Relaxed point defects in La3SbS6 (P63)

Each is one defect in a periodic cell, named by the atoms that it adds and removes. Nearby atoms may have rearranged, and its site needn't be the most stable one. Unless it was free, the lattice is the bulk crystal's, which may come from another functional.

La in place of one S atom (La19S35Sb6, charge -1), loosely relaxed in r2SCAN:
60
Lattice="10.6915 0 0 5.3458 9.2591 0 0 0 16.9006" pbc="T T T"
S 7.081 3.795 0.222
La 8.513 8.262 1.446
S 8.499 0.709 1.538
S 10.081 5.837 1.489
La 13.452 7.18 1.5
La 4.668 3.023 1.648
La 9.977 3.019 1.565
S 5.655 7.034 1.633
S 1.988 1.769 1.718
S 11.141 8.597 2.771
Sb 7.298 4.023 2.964
Sb 11.228 6.313 3.715
La 7.596 1.084 4.331
La 5.747 6.351 4.389
S 7.846 8.176 4.429
La 2.141 1.677 4.523
S 10.227 2.524 4.479
S 13.929 7.691 4.538
S 3.697 4.113 4.648
S 4.885 0.964 5.618
S 7.209 3.885 5.642
Sb 5.015 3.188 6.555
La 9.929 3.137 7.232
S 8.167 0.945 7.307
S 1.715 1.508 7.306
S 5.637 6.821 7.271
La 13.539 7.355 7.312
La 8.362 8.207 7.283
S 12.219 4.836 8.247
S 8.664 5.509 8.356
S 10.993 8.219 8.519
Sb 10.653 6.081 9.673
La 7.528 1.022 10.108
La 2.209 2.164 10.051
S 10.092 2.54 10.081
La 5.901 6.213 10.06
S 14.131 7.76 10.1
S 7.611 8.456 10.1
S 4.793 1.168 11.134
S 7.173 3.803 11.09
S 3.656 4.515 11.073
Sb 5.207 3.2 12.421
S 1.7 1.641 12.828
S 8.152 0.915 12.923
La 9.852 3.16 12.875
S 5.705 6.719 12.93
La 13.61 7.206 12.873
La 8.171 8.305 12.927
S 12.148 4.831 13.736
S 10.945 8.196 13.707
S 8.576 5.53 13.953
Sb 10.655 6.21 15.11
La 2.232 2.216 15.566
S 14.024 7.777 15.629
S 10.135 2.496 15.68
S 7.394 8.511 15.703
La 7.493 1.089 15.768
La 5.832 6.134 15.803
S 4.769 0.98 16.709
S 3.374 4.63 16.809

La in place of one S atom (La19S35Sb6, charge -3), relaxed in r2SCAN:
60
Lattice="10.6915 0 0 5.3458 9.2591 0 0 0 16.9006" pbc="T T T"
S 3.958 4.432 0.2
La 10.29 2.962 1.277
La 8.718 8.453 1.395
S 1.87 1.491 1.482
S 8.465 0.766 1.601
S 6.276 6.823 1.593
La 13.874 6.892 1.66
La 7.481 4.359 2.347
Sb 4.501 3.697 2.561
S 11.198 8.06 2.643
S 12.119 4.752 2.723
Sb 10.241 6.018 3.732
S 9.947 2.613 4.214
La 7.491 0.899 4.294
La 2.22 2.185 4.279
S 7.798 8.475 4.338
S 14.051 7.703 4.452
La 5.781 6.419 4.563
S 7.212 3.898 5.391
S 4.83 1.161 5.568
S 3.654 4.523 5.689
Sb 5.31 3.189 6.84
S 1.658 1.645 7.124
La 9.897 3.151 7.09
La 8.376 8.416 7.134
S 8.208 0.897 7.193
La 13.64 7.155 7.238
S 5.776 7.03 7.306
S 8.654 5.57 8.249
S 12.151 4.833 8.288
S 11.066 8.2 8.353
Sb 10.594 6.156 9.62
La 2.274 2.189 9.9
La 7.661 0.953 10.028
S 10.169 2.505 10.026
La 6.047 6.217 9.991
S 7.687 8.525 10.012
S 14.167 7.657 10.064
S 4.924 1.107 11.029
S 3.774 4.495 11.032
S 7.267 3.747 11.057
Sb 5.297 3.12 12.355
S 2.023 1.705 12.776
S 5.901 6.754 12.846
La 8.412 8.337 12.774
S 8.334 0.819 12.879
La 10.121 3.001 12.881
La 13.8 7.112 12.875
S 8.861 5.504 13.708
S 11.182 8.15 13.756
S 12.364 4.781 13.977
Sb 10.717 6.199 15.132
S 10.488 2.1 15.541
La 2.681 2.148 15.638
S 7.734 8.426 15.557
La 6.162 6.096 15.699
S 14.253 7.57 15.719
La 7.643 0.916 15.759
S 7.762 3.843 16.6
S 5.025 0.945 16.673

La in place of one S atom (La19S35Sb6, charge +2, atomic moments summing to 0.5 μB), relaxed in r2SCAN:
60
Lattice="10.6915 0 0 5.3458 9.2591 0 0 0 16.9006" pbc="T T T"
Sb 5.243 3.048 1.153
La 9.975 2.675 1.317
La 8.178 8.507 1.359
S 8.094 0.616 1.527
La 13.515 6.945 1.504
S 1.93 1.866 1.584
S 5.858 6.768 1.647
S 10.469 6.954 1.583
S 12.331 4.853 3.202
La 9.627 5.571 3.79
S 10.056 2.498 4.193
La 7.621 1.071 4.295
S 13.994 7.795 4.35
S 8.135 8.005 4.311
La 2.314 2.392 4.422
La 5.722 6.448 4.46
S 7.273 3.99 5.044
S 4.909 1.192 5.376
S 3.855 4.555 5.749
Sb 11.923 5.326 5.825
Sb 5.636 3.119 6.708
S 8.081 1.059 7.167
S 1.852 1.631 7.178
La 10.073 3.037 7.248
S 5.87 7.089 7.226
La 8.465 8.385 7.186
La 13.754 7.438 7.285
S 8.763 5.554 8.085
S 11.112 8.293 8.408
S 12.295 4.93 8.476
Sb 10.533 6.249 9.623
S 10.181 2.454 10.006
La 6.057 6.249 9.983
S 14.305 7.814 10.042
S 7.851 8.43 10.034
La 7.567 1.017 10.083
La 2.327 2.143 10.054
S 7.321 3.808 11.029
S 3.803 4.518 10.995
S 4.895 1.16 11.208
Sb 5.358 3.257 12.388
S 8.273 0.807 12.839
S 1.748 1.577 12.767
La 9.917 3.111 12.768
S 5.846 6.736 12.843
La 13.735 7.097 12.767
La 8.356 8.296 12.855
S 12.245 4.729 13.719
S 11.104 8.131 13.894
S 8.706 5.512 13.97
Sb 10.783 6.062 15.179
La 2.312 2.263 15.458
S 10.161 2.287 15.546
La 7.514 0.823 15.551
La 6.034 6.127 15.637
S 14.129 7.558 15.632
S 7.452 8.581 15.58
S 4.804 1.104 16.641
S 3.763 4.501 16.749
S 7.307 3.702 16.884

La in place of one S atom (La19S35Sb6, charge +4, atomic moments summing to 0.5 μB), loosely relaxed in r2SCAN:
60
Lattice="10.6915 0 0 5.3458 9.2591 0 0 0 16.9006" pbc="T T T"
Sb 5.484 3.272 1.064
La 15.962 9.184 1.188
La 8.957 8.178 1.508
La 9.667 3.553 1.648
S 5.879 6.382 1.605
S 8.154 1.201 1.706
S 12.516 3.359 1.695
La 13.707 6.044 1.653
S 11.591 7.962 2.511
S 8.883 5.848 3.169
S 7.195 8.967 3.45
Sb 11.055 6.313 4.224
S 14.332 7.61 4.22
La 2.264 2.302 4.417
S 10.16 2.608 4.358
La 7.686 0.918 4.467
La 6.146 6.246 4.492
S 4.811 0.972 5.312
S 3.824 4.592 5.324
S 7.228 3.675 5.455
Sb 5.207 3.017 6.652
S 1.849 1.688 7.189
S 5.948 6.979 7.23
La 13.796 7.139 7.214
S 8.386 0.788 7.252
La 9.969 3.141 7.253
La 8.478 8.439 7.386
S 12.288 4.819 8.27
S 8.776 5.623 8.297
S 11.207 8.237 8.344
Sb 10.773 6.188 9.618
La 2.338 2.322 10.027
La 7.684 0.945 10.064
S 10.206 2.526 10.12
La 6.108 6.224 10.066
S 14.207 7.618 10.072
S 7.741 8.583 10.089
S 4.918 1.137 11.156
S 7.341 3.763 11.178
S 3.852 4.562 11.232
Sb 5.383 3.123 12.498
La 13.757 7.114 12.832
La 8.425 8.527 12.818
S 1.86 1.78 12.917
La 9.931 3.095 12.886
S 5.875 7.058 12.881
S 8.352 0.772 12.955
S 8.734 5.69 13.938
S 12.169 4.85 14.08
S 11.16 8.251 14.064
Sb 10.642 6.25 15.328
La 6.198 6.195 15.531
La 7.516 0.918 15.685
La 2.302 2.373 15.661
S 10.224 2.146 15.992
S 7.45 8.7 16.058
S 14.257 7.741 16.186
S 4.066 4.481 16.338
S 7.416 3.79 16.557
S 4.824 1.165 16.866

Sb in place of one S atom (La18S35Sb7, charge -1), loosely relaxed in r2SCAN:
60
Lattice="10.6915 0 0 5.3458 9.2591 0 0 0 16.9006" pbc="T T T"
Sb 5.402 3.055 1.098
La 10.101 2.877 1.549
S 8.255 0.747 1.569
S 2.004 1.72 1.571
S 5.784 6.982 1.593
La 13.685 7.057 1.583
La 8.458 8.41 1.596
Sb 8.539 5.375 2.484
S 12.309 4.746 2.736
S 11.146 8.153 2.787
Sb 10.716 6.08 4.081
La 7.62 0.936 4.369
La 2.33 2.217 4.406
S 10.212 2.329 4.445
La 6.022 6.236 4.413
S 14.198 7.665 4.409
S 7.688 8.548 4.44
S 7.291 3.756 5.507
S 4.903 1.108 5.551
S 3.802 4.495 5.577
Sb 5.369 3.119 6.864
S 8.287 0.803 7.246
S 1.828 1.666 7.246
La 9.951 3.095 7.182
La 13.673 7.089 7.165
La 8.368 8.373 7.193
S 5.82 6.879 7.267
S 12.207 4.795 8.339
S 8.704 5.55 8.279
S 11.106 8.192 8.337
Sb 10.647 6.168 9.625
La 7.643 0.895 10.025
La 2.288 2.188 10.006
La 6.069 6.186 10.019
S 14.184 7.6 10.025
S 10.159 2.453 10.051
S 7.706 8.487 10.062
S 4.899 1.087 11.111
S 7.3 3.72 11.104
S 3.803 4.478 11.109
Sb 5.337 3.1 12.422
S 8.344 0.76 12.847
S 1.836 1.656 12.82
La 9.955 3.081 12.848
La 13.751 7.061 12.821
La 8.383 8.357 12.848
S 5.875 6.8 12.881
S 12.236 4.774 13.912
S 8.752 5.548 13.933
S 11.144 8.178 13.882
Sb 10.724 6.182 15.234
La 7.655 0.86 15.625
La 2.357 2.183 15.601
S 10.225 2.346 15.645
S 14.169 7.562 15.649
La 6.094 6.21 15.715
S 7.739 8.511 15.67
S 7.281 3.666 16.572
S 4.927 1.034 16.703
S 3.839 4.464 16.735

Sb in place of one La atom (La17S36Sb7, charge +2), loosely relaxed in r2SCAN:
60
Lattice="10.6915 0 0 5.3458 9.2591 0 0 0 16.9006" pbc="T T T"
Sb 5.317 3.246 1.14
La 13.743 6.942 1.538
La 8.423 8.151 1.492
S 1.701 1.481 1.615
S 5.878 6.744 1.625
S 8.416 1.004 1.67
Sb 10.222 2.707 1.774
S 8.901 5.161 2.37
S 12.305 4.581 2.614
S 11.176 8.062 2.563
Sb 10.705 5.979 3.829
S 10.239 2.338 4.305
La 7.599 0.857 4.441
La 2.43 2.07 4.445
La 6.015 6.156 4.428
S 14.153 7.564 4.388
S 7.892 8.289 4.369
S 7.344 3.711 5.413
S 3.808 4.426 5.513
S 4.926 1.042 5.59
Sb 5.421 3.125 6.813
S 8.349 0.805 7.231
S 1.724 1.602 7.168
La 9.938 3.154 7.228
La 13.726 7.085 7.225
La 8.377 8.324 7.248
S 5.842 6.792 7.252
S 12.228 4.784 8.293
S 8.723 5.565 8.314
S 11.126 8.2 8.314
Sb 10.71 6.177 9.622
La 7.602 0.942 10.045
La 2.259 2.198 10.024
S 10.12 2.509 10.039
La 6.022 6.212 10.064
S 14.153 7.662 10.065
S 7.667 8.529 10.057
S 4.851 1.115 11.145
S 7.249 3.756 11.113
S 3.737 4.511 11.143
Sb 5.286 3.141 12.45
La 9.891 3.219 12.757
La 8.345 8.424 12.848
S 1.707 1.701 12.893
S 5.785 6.907 12.868
La 13.657 7.138 12.854
S 8.328 0.895 12.966
S 8.677 5.612 13.925
S 12.151 4.835 13.978
S 11.085 8.262 13.981
Sb 10.62 6.228 15.287
La 5.995 6.231 15.602
La 7.507 0.959 15.688
La 2.259 2.231 15.671
S 14.144 7.719 15.723
S 7.667 8.525 15.687
S 10.189 2.796 16.146
S 7.135 3.76 16.538
S 3.703 4.532 16.722
S 4.783 1.13 16.899

Sb in place of one La atom (La17S36Sb7, charge +1, atomic moments summing to 0.7 μB), loosely relaxed in r2SCAN:
60
Lattice="10.6915 0 0 5.3458 9.2591 0 0 0 16.9006" pbc="T T T"
Sb 5.351 3.194 1.115
S 8.428 0.872 1.633
S 1.699 1.553 1.598
S 5.874 6.753 1.609
La 13.757 6.99 1.563
La 8.406 8.219 1.554
Sb 10.171 2.661 1.72
S 11.203 8.185 2.596
S 12.278 4.712 2.681
S 8.773 5.5 2.694
Sb 10.753 6.154 3.933
S 10.215 2.357 4.34
La 7.627 0.883 4.419
La 2.381 2.159 4.431
La 6.097 6.168 4.417
S 14.202 7.595 4.394
S 7.76 8.471 4.407
S 4.915 1.063 5.54
S 7.341 3.706 5.458
S 3.837 4.462 5.524
Sb 5.403 3.096 6.817
S 8.335 0.788 7.237
S 1.782 1.657 7.205
La 9.936 3.125 7.227
La 13.728 7.079 7.203
La 8.37 8.364 7.24
S 5.853 6.821 7.251
S 12.214 4.791 8.303
S 8.715 5.563 8.295
S 11.122 8.194 8.309
Sb 10.682 6.178 9.618
La 7.614 0.917 10.042
La 2.245 2.207 10.031
S 14.161 7.626 10.038
S 10.119 2.486 10.06
La 6.039 6.2 10.05
S 7.674 8.515 10.059
S 4.85 1.101 11.128
S 7.261 3.735 11.123
S 3.756 4.5 11.135
Sb 5.293 3.115 12.439
La 13.669 7.095 12.83
La 8.346 8.399 12.844
S 8.293 0.812 12.912
S 1.754 1.684 12.88
La 9.888 3.142 12.853
S 5.8 6.89 12.863
S 8.677 5.586 13.915
S 11.086 8.218 13.946
S 12.15 4.811 13.981
Sb 10.612 6.216 15.271
La 2.258 2.21 15.645
La 6.015 6.208 15.618
La 7.524 0.906 15.657
S 14.145 7.65 15.688
S 7.681 8.506 15.699
S 10.118 2.409 15.829
S 7.184 3.727 16.534
S 3.714 4.507 16.754
S 4.793 1.105 16.851
